Relaxed point defects in Sr2SnSe4 (Ama2)

Each is one defect in a periodic cell, named by the atoms that it adds and removes. Nearby atoms may have rearranged, and its site needn't be the most stable one. Unless it was free, the lattice is the bulk crystal's, which may come from another functional.

One interstitial Sn atom (Se32Sn9Sr16, charge +1, atomic moments summing to 0.6 μB), loosely relaxed in r2SCAN+rVV10:
57
Lattice="-10.464 0 7.5477 10.464 0 7.5477 0 10.6721 7.5477" pbc="T T T"
Se 0.428 2.89 3.276
Se -2.626 0.481 3.807
Sr 2.439 2.116 5.536
Sn -2.63 2.358 5.568
Sr -0.138 5.443 5.888
Se 5.738 2.342 7.002
Se -4.708 2.414 7.083
Se -0.545 2.412 7.077
Se 0.749 8.106 7.38
Se 2.574 4.649 7.643
Se -2.634 5.854 7.706
Se 2.776 0.601 8.134
Se -8.036 0.693 8.103
Sr -0.001 0.036 9.191
Sr 7.818 3.117 9.289
Sr -2.646 3.276 9.273
Sr -5.335 0.04 9.432
Sn 2.652 2.846 9.4
Sn -7.944 2.912 9.41
Sr 2.875 7.272 9.437
Sn -2.654 7.693 9.398
Sr -0.036 10.523 9.78
Se 4.79 2.925 10.764
Se 0.622 2.711 10.918
Se -5.887 2.821 10.889
Se -0.563 7.645 10.885
Se -4.775 7.666 10.854
Se 5.751 7.937 11.104
Se -2.611 0.742 11.226
Se 2.566 9.985 11.417
Se 7.844 4.621 11.867
Se -2.636 4.764 11.906
Se 2.599 5.87 12.034
Se -7.867 5.956 12.052
Sr 2.89 2.29 13.119
Sn -2.678 2.525 13.071
Sr -2.661 8.466 13.082
Sn 2.454 8.164 13.181
Sn 5.831 10.013 13.178
Sn -7.733 8.184 13.293
Sr 5.375 5.474 13.411
Sr -5.241 5.285 13.454
Sr -0.053 5.284 13.475
Se -0.595 2.322 14.539
Se 0.393 8.219 14.627
Se -5.65 8.225 14.697
Se 4.457 8.14 14.806
Se 2.596 4.742 15.235
Se -2.638 5.879 15.315
Se 7.724 9.842 15.434
Se -2.698 9.867 15.741
Sr 2.359 7.369 16.983
Sn -2.606 7.691 17.16
Sr 5.223 10.563 17.364
Se -0.437 7.93 18.498
Se 2.491 10.103 19.193
Sr -0.448 10.206 20.666

Se in place of one Sr atom (Se33Sn8Sr15, charge +2), relaxed in r2SCAN+rVV10:
56
Lattice="-10.464 0 7.5477 10.464 0 7.5477 0 10.6721 7.5477" pbc="T T T"
Sr -0.09 0.005 1.994
Se 0.628 2.872 3.572
Se -2.665 0.624 3.829
Se 2.158 1.866 5.425
Sn -2.618 2.352 5.66
Sr 0.026 5.373 5.868
Se -0.383 2.214 6.928
Se 5.789 2.299 7.105
Se 0.566 8.362 7.095
Se -4.555 2.451 7.313
Se 2.573 4.708 7.619
Se -2.534 5.957 7.641
Se 2.651 0.777 8.02
Se -7.769 0.644 8.397
Sr -2.188 3.284 9.318
Sr 7.603 3.293 9.332
Sr 2.584 7.293 9.253
Sn 2.628 2.955 9.404
Sn -2.569 7.714 9.459
Sn -7.776 2.914 9.559
Se 0.592 2.896 10.913
Se 4.647 2.941 10.932
Se -4.651 7.68 10.903
Se 5.724 7.737 10.928
Se -0.483 7.756 10.922
Se -2.525 0.652 11.408
Se -6.164 2.666 11.591
Se 2.277 10.374 11.856
Se -2.698 4.578 11.974
Se 7.879 4.605 12.001
Se -7.815 6.045 12.049
Se 2.617 6.225 12.091
Sr -2.66 8.605 13.115
Sr 7.877 8.611 13.094
Sr 2.603 1.988 13.18
Sn -7.818 8.322 13.193
Sn -2.571 2.362 13.271
Sr -5.264 5.283 13.528
Sr -0.047 5.34 13.454
Sr 5.281 5.352 13.488
Sn 2.566 8.345 13.488
Se -5.784 8.317 14.69
Se -0.518 2.456 14.798
Se 4.719 8.318 14.763
Se 0.514 8.181 14.899
Se -2.657 5.97 15.196
Se 2.69 4.657 15.296
Se 7.815 9.948 15.749
Se -2.603 9.974 15.788
Sr 2.715 7.365 16.984
Sn -2.642 7.722 17.017
Sr 0.061 10.569 17.183
Sr 5.227 10.648 17.16
Sr -5.126 10.648 17.293
Se -0.57 7.666 18.482
Se 2.651 10.074 18.898

Se in place of one Sr atom (Se33Sn8Sr15, charge -2), loosely relaxed in r2SCAN+rVV10:
56
Lattice="-10.464 0 7.5477 10.464 0 7.5477 0 10.6721 7.5477" pbc="T T T"
Sr 0.031 0.045 2.179
Se 0.471 2.995 3.341
Se -2.6 0.616 3.942
Sn -2.66 2.371 5.762
Sr 0.115 5.082 5.884
Se 2.63 0.751 6.037
Se -4.8 2.391 7.101
Se 0.549 8.209 7.099
Se -0.725 2.404 7.374
Se 5.953 2.415 7.378
Se 2.617 4.748 7.708
Se -2.608 5.971 7.65
Se -7.844 0.78 8.213
Se 2.615 0.735 8.403
Sr 2.617 7.316 9.345
Sr -2.879 3.337 9.394
Sr 8.11 3.337 9.399
Sn 2.616 3.078 9.536
Sn -2.608 7.727 9.464
Sr -0.107 0.032 9.642
Sr 5.333 0.03 9.644
Sn -7.849 2.976 9.562
Sr -5.266 0.045 9.744
Se -5.703 3.001 10.887
Se -4.701 7.741 10.887
Se 0.532 2.979 10.955
Se 4.695 2.978 10.961
Se -0.574 7.719 10.957
Se 5.804 7.717 10.959
Se 2.61 9.847 10.996
Se -2.632 0.614 11.496
Se -7.851 6.028 11.937
Se -2.61 4.632 12.084
Se 7.84 4.633 12.086
Se 2.614 6.218 12.127
Sr 2.611 2.148 13.138
Sr -2.689 8.531 13.146
Sr 7.922 8.528 13.146
Sn -7.849 8.252 13.19
Sn -2.576 2.374 13.313
Sn 2.612 8.716 13.279
Sr -5.346 5.091 13.429
Sr 0.054 5.402 13.455
Sr 5.174 5.398 13.454
Se -5.782 8.204 14.643
Se -0.435 2.392 14.652
Se 0.513 8.319 14.72
Se 4.702 8.308 14.728
Se -2.622 5.969 15.201
Se 2.612 4.734 15.258
Se -2.717 9.974 15.781
Se 7.937 9.972 15.777
Sr 2.607 7.455 16.855
Sn -2.626 7.728 17.011
Se -0.533 7.745 18.434
Se 2.614 10.079 18.971

Se in place of one Sr atom (Se33Sn8Sr15, charge -4), loosely relaxed in r2SCAN+rVV10:
56
Lattice="-10.464 0 7.5477 10.464 0 7.5477 0 10.6721 7.5477" pbc="T T T"
Se 0.438 3.006 3.163
Se -2.664 0.579 3.906
Sn -2.678 2.333 5.722
Se 2.593 2.496 5.832
Sr 0.442 4.851 6.021
Se -4.797 2.341 7.085
Se -0.79 2.328 7.381
Se 6.017 2.328 7.364
Se 0.455 8.057 7.374
Se -2.647 5.9 7.718
Se 2.612 1.199 7.818
Se 2.671 5.086 8.18
Se -7.851 0.616 8.251
Sr -0.011 0.089 9.419
Sr 5.239 0.09 9.403
Sn -7.858 2.904 9.439
Sr -2.869 3.294 9.407
Sr 8.09 3.299 9.408
Sn -2.663 7.702 9.492
Sr 2.622 7.684 9.464
Sn 2.626 3.077 9.598
Sr -0.007 10.608 9.75
Se -5.679 3.011 10.701
Se -4.825 7.742 10.795
Se 0.53 2.939 11.029
Se 4.711 2.916 11.04
Se -0.737 7.75 11.144
Se 5.954 7.745 11.116
Se 2.619 10.08 11.406
Se -2.569 0.567 11.453
Se 2.615 6.109 12.017
Se -2.764 4.613 12.125
Se 8.004 4.624 12.129
Se -7.871 6.361 12.11
Sr 2.611 1.612 12.965
Sr -3.059 8.406 13.209
Sn 2.62 8.364 13.224
Sr 8.258 8.395 13.211
Sn -2.549 2.325 13.265
Sr 0.008 5.323 13.394
Sr 5.22 5.311 13.387
Sn -7.884 8.738 13.374
Sr -5.686 4.808 13.482
Se -0.436 2.336 14.632
Se 0.564 8.301 14.69
Se 4.682 8.295 14.681
Se -5.719 8.112 14.882
Se 2.612 4.632 15.12
Se -2.595 5.909 15.255
Se -2.658 9.938 15.758
Se 7.891 9.931 15.77
Sr 2.623 7.389 16.892
Sn -2.57 7.711 17.029
Sr -5.228 10.613 17.28
Se 2.62 10.212 18.155
Se -0.417 7.755 18.347

Se in place of one Sr atom (Se33Sn8Sr15, charge +1, atomic moments summing to 0.6 μB), relaxed in r2SCAN+rVV10:
56
Lattice="-10.464 0 7.5477 10.464 0 7.5477 0 10.6721 7.5477" pbc="T T T"
Se 0.489 2.919 3.464
Se -2.693 0.622 3.841
Se 1.897 2.019 5.487
Sn -2.654 2.37 5.652
Sr 0.099 5.328 5.907
Se -0.416 2.198 6.945
Se 0.578 8.369 7.089
Se 5.833 2.307 7.178
Se -4.55 2.451 7.339
Se -2.499 5.941 7.659
Se 2.568 4.929 7.827
Se 2.632 0.935 7.904
Se -7.756 0.696 8.357
Sn 2.633 3.026 9.425
Sr -2.204 3.287 9.359
Sr 7.719 3.285 9.362
Sr 2.617 7.497 9.417
Sn -2.595 7.7 9.472
Sn -7.814 2.91 9.62
Sr -0.019 10.637 9.661
Se 0.57 2.849 10.897
Se 4.664 2.876 10.929
Se -4.708 7.691 10.855
Se -0.567 7.745 10.989
Se 5.802 7.729 10.96
Se -2.508 0.65 11.43
Se 2.564 9.982 11.477
Se -6.302 2.62 11.691
Se -2.745 4.588 12
Se 7.878 4.639 12.033
Se -7.808 6.051 12.011
Se 2.634 5.976 12.079
Sr -2.777 8.595 13.129
Sr 7.961 8.585 13.115
Sr 2.58 2.036 13.169
Sn -7.816 8.319 13.175
Sn -2.565 2.371 13.285
Sn 2.616 8.238 13.297
Sr -0.065 5.369 13.446
Sr 5.289 5.343 13.527
Sr -5.336 5.232 13.594
Se -5.778 8.337 14.669
Se 4.72 8.286 14.703
Se -0.492 2.463 14.771
Se 0.567 8.243 14.774
Se -2.662 5.967 15.197
Se 2.691 4.641 15.336
Se 7.877 9.941 15.773
Se -2.622 9.983 15.804
Sr 2.702 7.371 16.91
Sn -2.604 7.721 17.013
Sr 0.097 10.572 17.125
Sr 5.211 10.657 17.057
Sr -5.165 10.661 17.41
Se -0.508 7.672 18.438
Se 2.659 10.084 18.877

Se in place of one Sr atom (Se33Sn8Sr15, charge -1, atomic moments summing to 0.6 μB), loosely relaxed in r2SCAN+rVV10:
56
Lattice="-10.464 0 7.5477 10.464 0 7.5477 0 10.6721 7.5477" pbc="T T T"
Se 0.53 2.925 3.4
Se -2.652 0.6 3.908
Sn -2.726 2.356 5.718
Se 1.691 1.906 5.878
Sr 0.231 5.029 6.014
Se 0.599 8.248 7.048
Se -4.808 2.405 7.133
Se 5.92 2.343 7.307
Se -0.813 2.364 7.395
Se -2.552 5.962 7.647
Se 2.677 4.976 7.937
Se 2.504 0.965 8.008
Se -7.807 0.659 8.309
Sr 7.989 3.273 9.414
Sr -2.908 3.376 9.441
Sr 2.683 7.585 9.384
Sr 5.254 0.006 9.491
Sn 2.624 3.08 9.528
Sn -2.589 7.726 9.453
Sr -0.037 0.022 9.635
Sn -7.787 2.905 9.574
Sr -5.185 0.018 9.837
Sr 0.04 10.666 9.823
Se -4.705 7.728 10.826
Se -5.681 2.958 10.938
Se 0.566 2.918 10.99
Se 4.698 2.854 10.953
Se -0.559 7.722 10.967
Se 5.849 7.732 10.991
Se 2.686 9.982 11.339
Se -2.543 0.608 11.503
Se -7.828 5.969 11.937
Se 2.637 6.053 12.016
Se -2.623 4.629 12.127
Se 7.928 4.626 12.094
Sn -7.819 8.23 13.108
Sr -2.749 8.501 13.126
Sr 8.057 8.511 13.131
Sr 2.633 2.011 13.167
Sn 2.629 8.331 13.21
Sn -2.537 2.356 13.327
Sr 5.239 5.37 13.446
Sr -5.371 5.073 13.508
Sr 0.043 5.344 13.469
Se -5.753 8.246 14.568
Se -0.435 2.399 14.734
Se 0.56 8.311 14.681
Se 4.677 8.303 14.714
Se -2.635 5.937 15.219
Se 2.627 4.653 15.26
Se -2.673 9.945 15.776
Se 7.962 9.968 15.769
Sr 2.597 7.371 16.854
Sn -2.597 7.705 17.01
Se -0.476 7.709 18.386
Se 2.638 10.044 18.838

Se in place of one Sn atom (Se33Sn7Sr16, charge +2), loosely relaxed in r2SCAN+rVV10:
56
Lattice="-10.464 0 7.5477 10.464 0 7.5477 0 10.6721 7.5477" pbc="T T T"
Se 0.673 3.041 3.225
Se -2.6 0.606 3.864
Sr 2.613 2.151 5.592
Sn -2.525 2.341 5.684
Sr 0.031 5.439 6.095
Se -0.409 2.333 7.078
Se 5.646 2.333 7.068
Se -4.588 2.417 7.158
Se 0.595 8.408 7.244
Se -2.587 5.952 7.673
Se 2.618 4.776 7.786
Se 2.619 0.73 8.247
Se -7.845 0.819 8.365
Sr -2.416 3.213 9.292
Sr 7.643 3.208 9.291
Se -7.85 2.985 9.406
Sn 2.617 2.947 9.51
Sr 2.616 7.402 9.459
Sn -2.61 7.694 9.502
Sr -0.029 10.668 9.724
Se -5.91 3.033 10.773
Se 0.535 2.928 10.964
Se 4.701 2.927 10.961
Se -4.67 7.699 10.975
Se -0.523 7.676 10.971
Se 5.758 7.669 10.968
Se -2.628 0.615 11.402
Se 2.618 10.038 11.473
Se -2.902 4.55 11.927
Se 8.151 4.538 11.924
Se -7.85 6.02 12.108
Se 2.619 6.03 12.392
Sr 2.621 1.944 13.075
Sn -2.7 2.347 13.226
Sr -2.623 8.644 13.156
Sr 7.851 8.653 13.152
Sr -0.242 5.291 13.31
Sr 5.484 5.286 13.3
Sn -7.848 8.303 13.272
Sn 2.618 8.473 13.454
Sr -5.263 5.435 13.632
Se 2.622 4.807 14.508
Se -0.643 2.415 14.71
Se 0.515 8.275 14.808
Se 4.723 8.274 14.803
Se -5.826 8.406 14.79
Se -2.644 5.948 15.221
Se -2.634 9.946 15.835
Se 7.865 9.95 15.835
Sr 2.622 7.306 16.949
Sn -2.618 7.689 17.05
Sr 0.013 10.611 17.218
Sr 5.221 10.61 17.221
Sr -5.202 10.664 17.273
Se -0.561 7.7 18.527
Se 2.616 9.97 18.925

Sr in place of one Se atom (Se31Sn8Sr17, charge +2), relaxed in r2SCAN+rVV10:
56
Lattice="-10.464 0 7.5477 10.464 0 7.5477 0 10.6721 7.5477" pbc="T T T"
Sr -0.045 0.053 1.957
Se -2.4 0.535 3.911
Sn -2.458 2.357 5.608
Sr 2.867 2.125 5.721
Sr 0.025 5.293 6.456
Se -0.332 2.317 7.044
Se -4.501 2.328 7.099
Se 0.446 8.291 7.059
Se 5.772 2.516 7.255
Se -2.673 5.761 7.814
Se 2.862 4.784 7.994
Se -7.661 0.424 8.346
Se 2.753 0.65 8.316
Sr -2.52 3.013 9.409
Sr 2.543 7.748 9.369
Sr 5.803 4.774 9.462
Sn -2.557 7.652 9.469
Sn 2.569 2.84 9.61
Sn -8.002 2.684 9.726
Sr 5.439 0.109 9.778
Sr -5.17 0.044 10.017
Se 5.756 7.643 10.774
Se -5.676 2.924 10.873
Se -0.453 7.706 10.883
Se 0.458 2.798 10.958
Se -4.594 7.751 10.981
Se 4.501 2.741 11.304
Se 2.539 10.144 11.622
Se -2.501 0.505 11.707
Se 8.095 4.584 11.85
Se -8.187 5.728 11.908
Se 2.842 6.092 11.902
Se -2.512 4.521 12.025
Sr -5.25 5.274 12.981
Sr 0.192 5.294 13.113
Sr 7.833 8.356 13.131
Sr -2.464 8.62 13.142
Sn -7.946 8.063 13.155
Sr 2.337 1.777 13.318
Sn 2.698 8.255 13.283
Sn -2.565 2.375 13.439
Sr 5.202 5.151 13.667
Se -5.849 7.925 14.558
Se 4.85 8.249 14.615
Se 0.698 8.027 14.843
Se -0.472 2.533 14.889
Se -2.501 6.031 15.159
Se 2.572 4.54 15.363
Se 7.859 9.842 15.718
Se -2.699 10.163 15.755
Sr 3.065 7.347 16.923
Sn -2.616 7.91 16.89
Sr -0.195 4.905 17.096
Sr 0.081 10.552 17.149
Se -0.579 7.734 18.379
Se 2.654 9.846 18.927

Sr in place of one Se atom (Se31Sn8Sr17, charge +4), relaxed in r2SCAN+rVV10:
56
Lattice="-10.464 0 7.5477 10.464 0 7.5477 0 10.6721 7.5477" pbc="T T T"
Se -2.555 0.765 3.781
Sn -2.423 2.492 5.597
Sr 2.666 2.165 5.685
Sr -0.017 5.404 6.524
Se -4.68 2.295 6.981
Se 5.621 2.298 7.034
Se -0.419 2.318 7.099
Se 0.507 8.385 7.17
Se 2.716 4.766 7.794
Se -2.777 5.791 7.833
Se -7.624 0.628 8.33
Se 2.633 0.717 8.27
Sn -6.642 2.884 8.808
Sr -2.542 3.017 9.439
Sr 7.092 3.389 9.409
Sr 2.682 7.512 9.358
Sn 2.556 2.946 9.519
Sn -2.635 7.659 9.528
Sr -0.023 10.629 9.498
Se 0.449 2.882 10.921
Se 5.666 7.566 10.93
Se -5.597 2.918 11.04
Se -0.56 7.784 10.967
Se 4.531 2.851 11.12
Se -4.652 7.752 11.061
Se 2.378 10.138 11.607
Se -2.414 0.554 11.7
Se 8.275 4.724 11.905
Se -8.179 5.802 11.911
Se -2.654 4.576 12.026
Se 2.68 6.082 11.969
Sr -0.005 5.379 13.037
Sr 2.344 1.776 13.108
Sn -7.956 8.128 13.166
Sr 7.788 8.497 13.231
Sr -2.643 8.749 13.195
Sr 5.289 5.318 13.293
Sr -5.289 5.36 13.339
Sn 2.607 8.261 13.31
Sn -2.599 2.415 13.393
Se -5.851 8.168 14.553
Se 4.799 8.398 14.574
Se 0.679 7.962 14.977
Se -0.643 2.646 15.083
Se 2.649 4.786 15.278
Se -2.594 6.004 15.264
Se 7.776 9.904 15.851
Se -2.873 10.127 15.879
Sr 0.016 5.298 17.006
Sr 3.198 7.42 16.958
Sn -2.778 7.845 17.007
Sr -0.009 10.541 17.111
Sr 5.212 10.664 17.319
Sr -5.227 10.552 17.892
Se -0.712 7.826 18.492
Se 2.54 9.875 18.893

Sr in place of one Se atom (Se31Sn8Sr17, charge -2), relaxed in r2SCAN+rVV10:
56
Lattice="-10.464 0 7.5477 10.464 0 7.5477 0 10.6721 7.5477" pbc="T T T"
Se -2.557 0.726 3.829
Sr -0.064 2.884 3.823
Sr 3.274 2.1 5.49
Sn -2.74 2.383 5.739
Sr 0.103 5.453 6.595
Se 5.835 2.442 6.976
Se 0.583 8.383 6.995
Se -0.54 2.368 7.05
Se -4.721 2.5 7.199
Se -2.742 5.95 7.691
Se 2.829 5.012 7.99
Se -7.643 0.343 8.13
Se 2.48 0.981 8.144
Sr -0.014 10.542 9.141
Sr 7.13 3.692 9.32
Sr 2.789 7.794 9.297
Sn -2.723 7.777 9.421
Sr 5.047 0.037 9.521
Sr -2.591 3.237 9.511
Sr -5.037 0.009 9.605
Sn -7.856 2.634 9.558
Sn 2.565 3.088 9.57
Se -5.434 2.88 10.657
Se -4.868 7.772 10.818
Se -0.634 7.906 10.825
Se 5.825 7.749 10.873
Se 4.666 2.969 11.026
Se 0.558 2.959 11.106
Se -2.548 0.541 11.359
Se 2.446 10.215 11.541
Se 2.506 6.199 11.932
Se -8.355 4.787 11.959
Se -2.507 4.821 12.018
Se 8.054 4.689 12.082
Sn -7.763 8.083 12.877
Sr -2.787 8.488 13.038
Sr 7.994 8.607 13.039
Sr -5.307 5.312 13.086
Sr 2.803 1.944 13.227
Sn -2.189 2.371 13.326
Sn 2.517 8.35 13.292
Sr 5.156 5.416 13.377
Sr 0.072 5.192 13.724
Se -5.692 8.187 14.513
Se 4.567 8.259 14.76
Se 0.591 8.14 14.892
Se -2.688 6.069 15.075
Se 2.759 4.472 15.196
Se -2.5 10.015 15.6
Se 7.667 9.999 15.676
Se -0.565 2.86 16.03
Sn -2.571 7.806 16.9
Sr 2.568 6.968 17.129
Sr 0.059 10.616 17.281
Se -0.503 7.654 18.389
Se 2.635 10.245 18.934

Sr in place of one Se atom (Se31Sn8Sr17, charge +3, atomic moments summing to 0.6 μB), relaxed in r2SCAN+rVV10:
56
Lattice="-10.464 0 7.5477 10.464 0 7.5477 0 10.6721 7.5477" pbc="T T T"
Se -2.382 0.55 3.893
Sn -2.446 2.358 5.601
Sr 2.883 2.093 5.777
Sr 0.025 5.293 6.456
Se -0.313 2.306 7.025
Se -4.491 2.331 7.096
Se 0.439 8.294 7.083
Se 5.769 2.512 7.263
Se -2.668 5.76 7.823
Se 2.868 4.771 7.988
Se -7.629 0.455 8.319
Se 2.754 0.624 8.345
Sr -2.469 3.002 9.376
Sr 2.513 7.656 9.404
Sn -7.728 2.726 9.521
Sr 5.814 4.745 9.476
Sn -2.579 7.647 9.479
Sr -0.061 10.668 9.486
Sn 2.57 2.832 9.609
Sr 5.446 0.116 9.8
Se 5.753 7.606 10.794
Se 0.438 2.813 10.93
Se -5.643 2.917 10.939
Se -0.464 7.696 10.884
Se -4.601 7.762 11.01
Se 4.487 2.735 11.318
Se 2.514 10.142 11.604
Se -2.499 0.508 11.714
Se 8.108 4.586 11.845
Se -8.175 5.727 11.904
Se -2.576 4.491 12.009
Se 2.835 6.055 11.955
Sr -5.258 5.335 13.051
Sr 0.125 5.306 13.056
Sr 7.836 8.358 13.138
Sr -2.446 8.655 13.143
Sr 2.274 1.758 13.238
Sn -7.967 8.066 13.165
Sn 2.688 8.252 13.283
Sn -2.567 2.365 13.455
Sr 5.265 5.162 13.63
Se -5.892 7.997 14.602
Se 4.843 8.263 14.608
Se 0.689 8.01 14.844
Se -0.463 2.541 14.903
Se -2.523 6.038 15.148
Se 2.563 4.609 15.336
Se 7.839 9.834 15.723
Se -2.724 10.164 15.764
Sr 3.068 7.416 16.944
Sn -2.631 7.909 16.895
Sr -0.223 4.96 17.066
Sr 0.061 10.546 17.137
Sr -5.149 10.642 17.619
Se -0.59 7.739 18.38
Se 2.63 9.849 18.94

Sr in place of one Sn atom (Se32Sn7Sr17, charge -2), loosely relaxed in r2SCAN+rVV10:
56
Lattice="-10.464 0 7.5477 10.464 0 7.5477 0 10.6721 7.5477" pbc="T T T"
Sr -0.028 0.07 2.258
Se 0.294 2.802 3.714
Se -2.726 0.585 4.01
Sr 2.601 2.08 5.644
Sn -2.702 2.394 5.786
Sr -0.013 5.165 5.832
Se 0.5 8.086 6.956
Se -4.824 2.411 7.206
Se -0.738 2.437 7.392
Se 5.985 2.442 7.406
Se 2.612 4.71 7.662
Se -2.665 5.955 7.663
Se -7.839 0.324 8.242
Se 2.621 0.722 8.279
Sr 2.621 7.799 9.184
Sn -2.614 7.745 9.428
Sn 2.615 2.986 9.508
Sr -7.839 3.055 9.533
Sr -2.892 3.321 9.495
Sr 8.142 3.333 9.496
Sr -0.032 0.042 9.655
Sr 5.274 0.05 9.656
Sr -5.198 0.071 9.823
Se -4.701 7.726 10.85
Se -0.558 7.777 10.899
Se 5.789 7.776 10.895
Se 0.583 2.923 10.999
Se 4.644 2.93 11.002
Se -5.527 2.788 11.283
Se 2.613 10.152 11.471
Se -2.493 0.584 11.564
Se 2.615 6.232 11.725
Se -7.846 5.878 11.851
Se -2.479 4.669 12.11
Se 7.703 4.666 12.114
Sn -7.847 8.134 13.099
Sr -2.691 8.506 13.126
Sr 7.917 8.502 13.126
Sr 2.614 1.921 13.243
Sn 2.615 8.329 13.188
Sn -2.526 2.398 13.336
Sr -5.221 5.157 13.39
Sr 0.154 5.414 13.38
Sr 5.074 5.411 13.381
Se -5.727 8.078 14.5
Se 0.526 8.373 14.632
Se 4.709 8.368 14.625
Se -0.397 2.418 14.748
Se 2.614 4.953 14.991
Se -2.565 5.959 15.208
Se -2.669 9.991 15.76
Se 7.903 9.99 15.755
Sr 2.623 7.424 16.784
Sn -2.615 7.744 16.977
Se -0.531 7.716 18.402
Se 2.618 9.969 18.913

Sr in place of one Sn atom (Se32Sn7Sr17, charge -1, atomic moments summing to 0.6 μB), relaxed in r2SCAN+rVV10:
56
Lattice="-10.464 0 7.5477 10.464 0 7.5477 0 10.6721 7.5477" pbc="T T T"
Sr -0.039 0.06 2.257
Se 0.306 2.802 3.689
Se -2.713 0.585 3.999
Sr 2.591 2.069 5.661
Sn -2.694 2.379 5.786
Sr 0.005 5.18 5.861
Se 0.508 8.117 6.97
Se -4.819 2.411 7.211
Se -0.7 2.414 7.356
Se 5.96 2.421 7.376
Se -2.656 5.953 7.648
Se 2.617 4.722 7.681
Se -7.818 0.378 8.306
Se 2.625 0.724 8.293
Sr 2.625 7.767 9.202
Sn -2.614 7.739 9.422
Sn 2.618 2.989 9.519
Sr -2.841 3.313 9.464
Sr 8.101 3.323 9.472
Sr -0.039 0.042 9.649
Sr -7.809 3.154 9.551
Sr 5.277 0.048 9.663
Sr -5.18 0.058 9.846
Se -4.708 7.708 10.838
Se -0.561 7.759 10.902
Se 5.788 7.759 10.905
Se 0.58 2.927 11.006
Se 4.646 2.931 11.016
Se -5.517 2.794 11.296
Se 2.613 10.146 11.458
Se -2.499 0.589 11.556
Se -7.855 5.877 11.845
Se 2.602 6.218 11.776
Se 7.754 4.648 12.107
Se -2.524 4.651 12.095
Sn -7.857 8.141 13.094
Sr -2.701 8.514 13.119
Sr 7.934 8.509 13.122
Sr 2.602 1.9 13.236
Sn 2.609 8.339 13.203
Sn -2.527 2.387 13.339
Sr -5.239 5.178 13.409
Sr 0.099 5.398 13.367
Sr 5.122 5.392 13.354
Se -5.745 8.124 14.5
Se 0.521 8.358 14.641
Se 4.704 8.351 14.633
Se -0.401 2.425 14.754
Se 2.613 4.96 14.932
Se -2.585 5.957 15.197
Se -2.678 9.988 15.757
Se 7.897 9.986 15.753
Sr 2.617 7.458 16.802
Sn -2.623 7.739 16.972
Se -0.531 7.708 18.386
Se 2.611 9.971 18.906

Sn in place of one Se atom (Se31Sn9Sr16, charge -2), loosely relaxed in r2SCAN+rVV10:
56
Lattice="-10.464 0 7.5477 10.464 0 7.5477 0 10.6721 7.5477" pbc="T T T"
Sn 0.277 3.04 3.416
Se -2.675 0.649 3.835
Sr 2.905 2.236 5.509
Sn -2.567 2.363 5.689
Sr -0.025 5.404 6.442
Se 5.706 2.455 6.969
Se -4.653 2.435 7.092
Se 0.586 8.351 7.076
Se -0.554 2.394 7.239
Se -2.756 5.929 7.739
Se 2.718 4.919 7.822
Se -7.743 0.419 8.167
Se 2.526 0.883 8.164
Sr 7.181 3.617 9.336
Sr 2.74 7.708 9.306
Sn -7.765 2.716 9.446
Sn 2.572 3.043 9.509
Sr -2.677 3.188 9.49
Sn -2.684 7.739 9.479
Sr -0.039 10.61 9.495
Sr 5.096 0.001 9.562
Se -5.536 2.89 10.761
Se -4.827 7.733 10.873
Se 5.826 7.725 10.907
Se -0.619 7.812 10.928
Se 4.663 2.965 10.963
Se 0.607 2.925 11.109
Se -2.596 0.586 11.414
Se 2.592 10.164 11.516
Se -8.581 5.067 11.681
Se 2.574 6.161 11.935
Se -2.518 4.702 12.039
Se 8.065 4.66 12.051
Sn -7.724 7.978 13.046
Sr -2.787 8.593 13.093
Sr 7.967 8.632 13.072
Sr 2.86 1.88 13.165
Sr -5.254 5.356 13.191
Sn 2.595 8.336 13.27
Sn -2.306 2.345 13.391
Sr 5.224 5.366 13.368
Sr 0.078 5.262 13.616
Se -5.651 8.304 14.655
Se 0.601 8.2 14.807
Se 4.633 8.245 14.756
Se 2.775 4.519 15.107
Se -2.67 6.07 15.087
Se -2.511 10.049 15.684
Se 7.747 9.969 15.749
Se -0.544 2.916 15.947
Sn -2.593 7.81 16.922
Sr 2.585 7.147 17.035
Sr -5.111 10.652 17.184
Sr 0.041 10.664 17.306
Se -0.537 7.732 18.396
Se 2.631 10.035 18.936

Sn in place of one Se atom (Se31Sn9Sr16, charge -1, atomic moments summing to 0.5 μB), loosely relaxed in r2SCAN+rVV10:
56
Lattice="-10.464 0 7.5477 10.464 0 7.5477 0 10.6721 7.5477" pbc="T T T"
Sr -0.066 0.056 2.119
Sn 0.321 3.376 3.405
Se -2.649 0.599 3.902
Sr 2.862 2.187 5.615
Sn -2.586 2.333 5.724
Sr -0.03 5.342 6.268
Se 5.701 2.395 6.986
Se 0.523 8.326 7.05
Se -4.673 2.4 7.131
Se -0.567 2.375 7.263
Se -2.717 5.932 7.67
Se 2.646 4.796 7.831
Se -7.818 0.521 8.262
Se 2.538 0.765 8.251
Sr 7.098 3.723 9.31
Sr 2.612 7.617 9.327
Sn -2.612 7.749 9.399
Sr 5.234 0.021 9.514
Sn -7.76 2.861 9.496
Sr -2.701 3.208 9.486
Sn 2.539 2.962 9.555
Se -5.562 2.912 10.842
Se 5.723 7.647 10.812
Se -4.71 7.766 10.837
Se -0.522 7.777 10.821
Se 4.66 2.907 10.974
Se 0.623 2.795 11.194
Se -2.641 0.573 11.392
Se 2.576 10.174 11.523
Se 2.541 6.122 11.945
Se -2.439 4.659 12.042
Se -8.021 5.841 11.989
Se 7.95 4.611 12.063
Sr -2.603 8.533 13.029
Sr 7.811 8.593 13.022
Sn -7.853 8.17 13.147
Sr 2.904 1.847 13.198
Sr -5.163 5.28 13.154
Sn 2.586 8.322 13.236
Sr 5.213 5.343 13.336
Sn -2.306 2.283 13.409
Sr 0.089 5.185 13.678
Se -5.773 8.149 14.57
Se 4.697 8.288 14.64
Se 0.585 8.189 14.776
Se -2.675 6.077 15.027
Se 2.807 4.548 15.078
Se -2.65 9.991 15.651
Se 7.86 9.986 15.684
Se -0.607 2.908 16.054
Sr 2.733 7.238 16.86
Sn -2.646 7.77 16.903
Sr -5.179 10.669 17.25
Sr -0.061 10.606 17.251
Se -0.607 7.667 18.389
Se 2.637 9.906 18.852
